Relaxed structures: P63/mmc Zr2InN(0001) on Pnma SrSnO3(001)

10 cells of Zr2InN(0001) on 2 of SrSnO3(001), with [1-100] along [100]; the film is strained by +0.5% and −1.6% in the plane and +0.4% along its normal. The learned potential PET-MAD placed the film on the substrate, for up to three pairs of terminations. DFT then relaxed up to 6 Å on each side of the interface, with the rest of the substrate held and the rest of the film rigid, and the same atoms of each slab alone.

The interface (20 In, 20 N, 84 O, 28 Sn, 28 Sr and 40 Zr atoms), relaxed in r2SCAN+rVV10:
220
Lattice="5.7189 0 0 0 16.1619 0 0 0 48" pbc="T T F"
O 1.72 4.113 7.144
O 1.72 8.008 7.144
O 1.72 12.194 7.144
O 1.72 16.088 7.144
O 5.391 2.02 7.721
O 5.391 10.101 7.721
Sr 2.829 2.022 7.861
Sr 2.829 10.103 7.861
Sr 2.865 6.062 8.064
Sr 2.865 14.143 8.064
Sn 0.104 0.051 8.229
Sn 0.104 3.989 8.228
Sn 0.104 8.132 8.229
Sn 0.104 12.07 8.228
O 5.427 6.061 8.32
O 5.427 14.142 8.32
O 4.044 0.218 9.282
O 4.045 3.822 9.283
O 4.044 8.299 9.282
O 4.045 11.903 9.283
O 1.123 3.783 9.95
O 1.123 11.864 9.95
O 1.123 0.256 9.95
O 1.123 8.337 9.95
O 2.738 6.06 10.595
O 2.738 14.141 10.595
Sn 2.858 -0.001 10.99
Sr 5.521 2.021 11.043
Sn 2.857 4.04 10.99
Sr 0.133 6.061 11.041
Sn 2.858 8.08 10.99
Sr 5.521 10.101 11.043
Sn 2.857 12.121 10.99
Sr 0.133 14.142 11.041
O 2.976 2.02 11.377
O 2.976 10.101 11.377
O 4.475 4.323 12.248
O 4.475 7.799 12.248
O 4.475 12.404 12.248
O 4.475 15.88 12.248
O 1.615 4.323 12.623
O 1.615 7.799 12.623
O 1.615 12.404 12.623
O 1.615 15.88 12.623
O 0.071 2.02 13.485
O 0.071 10.101 13.485
Sr 3.007 6.061 13.836
Sr 3.007 14.142 13.836
Sn 0 0 13.865
Sr 2.712 2.02 13.894
Sn 0 4.04 13.865
Sn 0 8.081 13.865
Sr 2.712 10.101 13.894
Sn 0 12.121 13.865
O 5.648 6.061 14.246
O 5.648 14.142 14.246
O 4.103 0.282 15.107
O 4.103 3.758 15.107
O 4.103 8.363 15.107
O 4.103 11.839 15.107
O 1.244 0.282 15.482
O 1.244 3.758 15.482
O 1.244 8.363 15.482
O 1.244 11.839 15.482
O 2.789 6.061 16.344
O 2.789 14.142 16.344
Sn 2.859 0 16.724
Sr 5.571 2.02 16.695
Sn 2.859 4.04 16.724
Sn 2.859 8.081 16.724
Sr 5.571 10.101 16.695
Sn 2.859 12.121 16.724
Sr 0.148 6.061 16.753
Sr 0.148 14.142 16.753
O 2.93 2.02 17.105
O 2.93 10.101 17.105
O 4.475 4.323 17.966
O 4.475 7.799 17.966
O 4.475 12.404 17.966
O 4.475 15.88 17.966
O 1.615 4.323 18.341
O 1.615 7.799 18.341
O 1.615 12.404 18.341
O 1.615 15.88 18.341
O 0.071 2.02 19.203
O 0.071 10.101 19.203
Sn 0 0 19.583
Sr 2.712 2.02 19.612
Sn 0 4.04 19.583
Sr 3.007 6.061 19.554
Sn 0 8.081 19.583
Sr 2.712 10.101 19.612
Sn 0 12.121 19.583
Sr 3.007 14.142 19.554
O 5.648 6.061 19.964
O 5.648 14.142 19.964
O 4.103 0.282 20.825
O 4.103 3.758 20.825
O 4.103 8.363 20.825
O 4.103 11.839 20.825
O 1.222 0.238 21.221
O 1.214 3.787 21.23
O 1.214 8.334 21.231
O 1.222 11.884 21.221
O 2.816 6.061 22.078
O 2.827 14.142 22.119
Sn 2.856 0.004 22.427
Sr 5.584 2 22.389
Sn 2.855 4.052 22.427
Sn 2.855 8.069 22.427
Sr 5.586 10.121 22.391
Sn 2.857 12.117 22.426
Sr 0.121 6.061 22.465
Sr 0.115 14.14 22.467
O 2.936 2.021 22.725
O 2.936 10.1 22.724
O 4.421 4.282 23.773
O 4.421 7.841 23.774
O 4.423 12.376 23.808
O 4.423 15.905 23.806
O 1.647 4.317 24.099
O 1.647 7.804 24.099
O 1.616 12.368 24.083
O 1.617 15.914 24.085
O 0.262 1.972 24.833
O 0.262 10.149 24.837
Sr 2.975 14.14 25.005
Sr 2.807 2.007 25.123
Sr 2.809 10.115 25.121
Sr 2.992 6.061 25.282
Sn 0.009 3.932 25.381
Sn 0.01 8.188 25.383
Sn 0.017 12.129 25.499
Sn 0.016 16.154 25.495
O 3.723 14.136 27.248
O 1.963 1.243 27.311
O 2.077 4.465 27.317
O 2.076 7.64 27.318
O 1.963 10.862 27.312
O 4.676 6.054 27.428
Zr 5.657 14.133 28.26
Zr 0.054 4.47 28.409
Zr 0.054 7.635 28.409
Zr 2.876 12.53 28.389
Zr 2.875 15.738 28.391
Zr 0.082 1.228 28.486
Zr 2.896 2.838 28.517
Zr 2.896 9.267 28.517
Zr 0.082 10.878 28.486
Zr 2.903 6.052 28.578
N 3.822 1.184 29.699
N 1.003 2.828 29.703
N 3.885 4.441 29.734
N 0.948 6.053 29.719
N 3.885 7.664 29.734
N 1.003 9.277 29.703
N 3.822 10.921 29.699
N 0.991 12.533 29.655
N 0.991 15.735 29.655
N 3.856 14.133 29.842
Zr 4.82 12.512 30.936
Zr 1.911 14.133 30.914
Zr 4.82 15.755 30.936
Zr 1.951 1.195 30.983
Zr 4.817 2.818 30.98
Zr 1.947 4.423 31.014
Zr 4.825 6.053 31.011
Zr 1.947 7.683 31.014
Zr 4.817 9.287 30.98
Zr 1.951 10.911 30.982
In 0.053 1.204 33.453
In 2.912 2.82 33.453
In 0.053 4.437 33.453
In 2.912 6.053 33.453
In 0.053 7.669 33.453
In 2.912 9.285 33.453
In 0.053 10.901 33.453
In 2.912 12.518 33.453
In 0.053 14.134 33.453
In 2.912 15.75 33.453
Zr 1.948 1.204 35.927
Zr 4.808 2.821 35.927
Zr 1.948 4.437 35.927
Zr 4.808 6.053 35.927
Zr 1.948 7.669 35.927
Zr 4.808 9.285 35.927
Zr 1.948 10.902 35.927
Zr 4.808 12.518 35.927
Zr 1.948 14.134 35.927
Zr 4.808 15.75 35.927
N 3.854 1.204 37.203
N 0.994 2.82 37.203
N 3.854 4.436 37.203
N 0.994 6.053 37.203
N 3.854 7.669 37.203
N 0.994 9.285 37.203
N 3.854 10.901 37.203
N 0.994 12.517 37.203
N 3.854 14.134 37.203
N 0.994 15.75 37.203
Zr 0.042 1.204 38.434
Zr 2.901 2.82 38.434
Zr 0.042 4.436 38.434
Zr 2.901 6.053 38.434
Zr 0.042 7.669 38.434
Zr 2.901 9.285 38.434
Zr 0.042 10.901 38.434
Zr 2.901 12.518 38.434
Zr 0.042 14.134 38.434
Zr 2.901 15.75 38.434
In 1.929 1.189 40.938
In 4.788 2.805 40.938
In 1.929 4.421 40.938
In 4.788 6.037 40.938
In 1.929 7.654 40.938
In 4.788 9.27 40.938
In 1.929 10.886 40.938
In 4.788 12.502 40.938
In 1.929 14.118 40.938
In 4.788 15.735 40.938

The strained slab of P63/mmc Zr2InN(0001) alone (20 In, 20 N and 40 Zr atoms), relaxed in r2SCAN+rVV10:
80
Lattice="5.7189 0 0 0 16.1619 0 0 0 25.6" pbc="T T F"
Zr 0.424 1.2 6.586
Zr 3.283 2.816 6.586
Zr 0.424 4.432 6.586
Zr 3.283 6.048 6.586
Zr 0.424 7.665 6.586
Zr 3.283 9.281 6.586
Zr 0.424 10.897 6.586
Zr 3.283 12.513 6.586
Zr 0.424 14.13 6.586
Zr 3.283 15.746 6.586
N 4.234 1.2 7.834
N 1.374 2.816 7.834
N 4.234 4.432 7.834
N 1.374 6.048 7.834
N 4.234 7.665 7.834
N 1.374 9.281 7.834
N 4.234 10.897 7.834
N 1.374 12.513 7.834
N 4.234 14.129 7.834
N 1.374 15.746 7.834
Zr 2.328 1.2 9.063
Zr 5.187 2.816 9.063
Zr 2.328 4.432 9.063
Zr 5.187 6.049 9.063
Zr 2.328 7.665 9.063
Zr 5.187 9.281 9.063
Zr 2.328 10.897 9.063
Zr 5.187 12.513 9.063
Zr 2.328 14.13 9.063
Zr 5.187 15.746 9.063
In 0.435 1.2 11.545
In 3.294 2.817 11.545
In 0.435 4.433 11.545
In 3.294 6.049 11.545
In 0.435 7.665 11.545
In 3.294 9.281 11.545
In 0.435 10.898 11.545
In 3.294 12.514 11.545
In 0.435 14.13 11.545
In 3.294 15.746 11.545
Zr 2.33 1.201 14.019
Zr 5.19 2.817 14.019
Zr 2.33 4.433 14.019
Zr 5.19 6.049 14.019
Zr 2.33 7.665 14.019
Zr 5.19 9.282 14.019
Zr 2.33 10.898 14.019
Zr 5.19 12.514 14.019
Zr 2.33 14.13 14.019
Zr 5.19 15.746 14.019
N 4.235 1.2 15.295
N 1.376 2.817 15.295
N 4.235 4.433 15.295
N 1.376 6.049 15.295
N 4.235 7.665 15.295
N 1.376 9.281 15.295
N 4.235 10.897 15.295
N 1.376 12.514 15.295
N 4.235 14.13 15.295
N 1.376 15.746 15.295
Zr 0.424 1.2 16.526
Zr 3.283 2.817 16.526
Zr 0.424 4.433 16.526
Zr 3.283 6.049 16.526
Zr 0.424 7.665 16.526
Zr 3.283 9.281 16.526
Zr 0.424 10.898 16.526
Zr 3.283 12.514 16.526
Zr 0.424 14.13 16.526
Zr 3.283 15.746 16.526
In 2.311 1.185 19.03
In 5.17 2.801 19.03
In 2.311 4.417 19.03
In 5.17 6.034 19.03
In 2.311 7.65 19.03
In 5.17 9.266 19.03
In 2.311 10.882 19.03
In 5.17 12.498 19.03
In 2.311 14.114 19.03
In 5.17 15.731 19.03

The interface (20 In, 20 N, 84 O, 28 Sn, 28 Sr and 40 Zr atoms), relaxed in r2SCAN+rVV10:
220
Lattice="5.7189 0 0 0 16.1619 0 0 0 48" pbc="T T F"
O 3.877 4.15 7.083
O 3.877 12.231 7.083
O 1.741 7.946 7.185
O 1.741 16.027 7.185
O 0.167 2.074 7.848
O 0.167 10.155 7.848
Sr 2.769 2.086 7.981
Sr 2.769 10.167 7.981
Sr 2.857 6.077 8.176
Sr 2.857 14.158 8.176
Sn 0.165 0.056 8.313
Sn 5.439 4.011 8.273
Sn 0.165 8.137 8.313
Sn 5.439 12.092 8.273
O 5.6 6.061 8.519
O 5.6 14.142 8.519
O 4.072 0.272 9.294
O 4.072 8.353 9.294
O 1.373 3.887 9.583
O 1.373 11.968 9.583
O 4.222 3.526 9.758
O 4.222 11.607 9.758
O 1.148 0.187 10.055
O 1.148 8.268 10.055
O 2.856 6.059 10.704
O 2.856 14.14 10.704
Sn 2.881 0.006 11.087
Sr 5.653 2.052 11.121
Sn 2.849 4.03 11.101
Sr 0.142 6.07 11.129
Sn 2.881 8.087 11.087
Sr 5.653 10.133 11.121
Sn 2.849 12.111 11.101
Sr 0.142 14.151 11.129
O 2.812 2.007 11.512
O 2.812 10.088 11.512
O 4.475 4.323 12.347
O 4.475 7.799 12.347
O 4.475 12.404 12.347
O 4.475 15.88 12.347
O 1.615 4.323 12.722
O 1.615 7.799 12.722
O 1.615 12.404 12.722
O 1.615 15.88 12.722
O 0.071 2.02 13.584
O 0.071 10.101 13.584
Sr 3.007 6.061 13.935
Sr 3.007 14.142 13.935
Sn 0 0 13.964
Sr 2.712 2.02 13.993
Sn 0 4.04 13.964
Sn 0 8.081 13.964
Sr 2.712 10.101 13.993
Sn 0 12.121 13.964
O 5.648 6.061 14.344
O 5.648 14.142 14.344
O 4.103 0.282 15.206
O 4.103 3.758 15.206
O 4.103 8.363 15.206
O 4.103 11.839 15.206
O 1.244 0.282 15.581
O 1.244 3.758 15.581
O 1.244 8.363 15.581
O 1.244 11.839 15.581
O 2.789 6.061 16.443
O 2.789 14.142 16.443
Sn 2.859 0 16.823
Sr 5.571 2.02 16.794
Sn 2.859 4.04 16.823
Sn 2.859 8.081 16.823
Sr 5.571 10.101 16.794
Sn 2.859 12.121 16.823
Sr 0.148 6.061 16.852
Sr 0.148 14.142 16.852
O 2.93 2.02 17.203
O 2.93 10.101 17.203
O 4.475 4.323 18.065
O 4.475 7.799 18.065
O 4.475 12.404 18.065
O 4.475 15.88 18.065
O 1.615 4.323 18.44
O 1.615 7.799 18.44
O 1.615 12.404 18.44
O 1.615 15.88 18.44
O 0.071 2.02 19.302
O 0.071 10.101 19.302
Sn 0 0 19.682
Sr 2.712 2.02 19.711
Sn 0 4.04 19.682
Sr 3.007 6.061 19.653
Sn 0 8.081 19.682
Sr 2.712 10.101 19.711
Sn 0 12.121 19.682
Sr 3.007 14.142 19.653
O 5.648 6.061 20.062
O 5.648 14.142 20.062
O 4.103 0.282 20.924
O 4.103 3.758 20.924
O 4.103 8.363 20.924
O 4.103 11.839 20.924
O 1.216 0.251 21.332
O 1.224 3.784 21.299
O 1.226 8.331 21.326
O 1.221 11.873 21.316
O 2.808 6.073 22.166
O 2.819 14.157 22.192
Sr 5.565 10.095 22.443
Sn 2.861 0.017 22.545
Sr 5.577 2.05 22.504
Sn 2.846 4.059 22.504
Sn 2.854 12.139 22.509
Sr 0.12 6.05 22.586
Sn 2.863 8.069 22.552
Sr 0.126 14.183 22.571
O 2.917 2.031 22.848
O 2.941 10.096 22.83
O 4.383 4.278 23.851
O 4.431 7.773 23.949
O 4.408 12.36 23.853
O 4.438 15.943 23.891
O 1.606 4.333 24.135
O 1.653 7.794 24.222
O 1.65 12.418 24.181
O 1.642 15.891 24.207
O 0.229 10.097 24.848
O 0.275 2.093 24.934
Sr 2.814 10.218 25.214
Sr 2.778 2.232 25.252
Sr 2.987 6.008 25.288
Sr 3.028 14.163 25.277
Sn 0.058 0.15 25.532
Sn 5.715 4.095 25.547
Sn 0.033 12.055 25.464
Sn 0.069 8.141 25.565
O 1.983 4.276 27.22
O 4.481 6.001 27.371
O 2.887 9.217 27.434
O 2.939 12.379 27.378
O 2.973 15.488 27.424
O 0.065 14.001 27.612
Zr 3.766 4.306 28.506
Zr 0.838 5.85 28.495
Zr 3.791 7.558 28.532
Zr 1.075 15.62 28.534
Zr 3.82 0.993 28.624
Zr 1.01 2.743 28.569
Zr 1.037 9.107 28.564
Zr 3.88 10.777 28.613
Zr 1.061 12.395 28.586
Zr 3.932 13.968 28.635
N 1.961 1.067 29.846
N 4.801 2.674 29.836
N 1.925 7.512 29.822
N 4.777 9.126 29.818
N 1.979 10.724 29.815
N 4.859 12.368 29.846
N 1.948 13.992 29.828
N 4.848 15.602 29.832
N 1.907 4.302 29.896
N 4.778 5.889 29.946
Zr 0.058 1.048 31.072
Zr 2.901 2.664 31.078
Zr 0.007 4.268 31.076
Zr 2.862 5.914 31.065
Zr 0.032 7.532 31.057
Zr 2.907 9.141 31.103
Zr 0.061 10.747 31.099
Zr 2.935 12.357 31.133
Zr 0.076 13.98 31.122
Zr 2.922 15.598 31.128
In 3.876 1.054 33.57
In 1.017 2.671 33.57
In 3.876 4.287 33.57
In 1.017 5.903 33.57
In 3.876 7.519 33.57
In 1.017 9.135 33.57
In 3.876 10.752 33.57
In 1.017 12.368 33.57
In 3.876 13.984 33.57
In 1.017 15.6 33.57
Zr 0.053 1.055 36.044
Zr 2.912 2.671 36.044
Zr 0.053 4.287 36.044
Zr 2.912 5.903 36.044
Zr 0.053 7.519 36.044
Zr 2.912 9.136 36.044
Zr 0.053 10.752 36.044
Zr 2.912 12.368 36.044
Zr 0.053 13.984 36.044
Zr 2.912 15.6 36.044
N 1.958 1.054 37.321
N 4.817 2.67 37.321
N 1.958 4.287 37.321
N 4.817 5.903 37.321
N 1.958 7.519 37.321
N 4.817 9.135 37.321
N 1.958 10.751 37.321
N 4.817 12.368 37.321
N 1.958 13.984 37.321
N 4.817 15.6 37.321
Zr 3.865 1.054 38.552
Zr 1.006 2.671 38.552
Zr 3.865 4.287 38.552
Zr 1.006 5.903 38.552
Zr 3.865 7.519 38.552
Zr 1.006 9.135 38.552
Zr 3.865 10.752 38.552
Zr 1.006 12.368 38.552
Zr 3.865 13.984 38.552
Zr 1.006 15.6 38.552
In 0.033 1.039 41.055
In 2.893 2.655 41.055
In 0.033 4.271 41.055
In 2.893 5.888 41.055
In 0.033 7.504 41.055
In 2.893 9.12 41.055
In 0.033 10.736 41.055
In 2.893 12.352 41.055
In 0.033 13.969 41.055
In 2.893 15.585 41.055
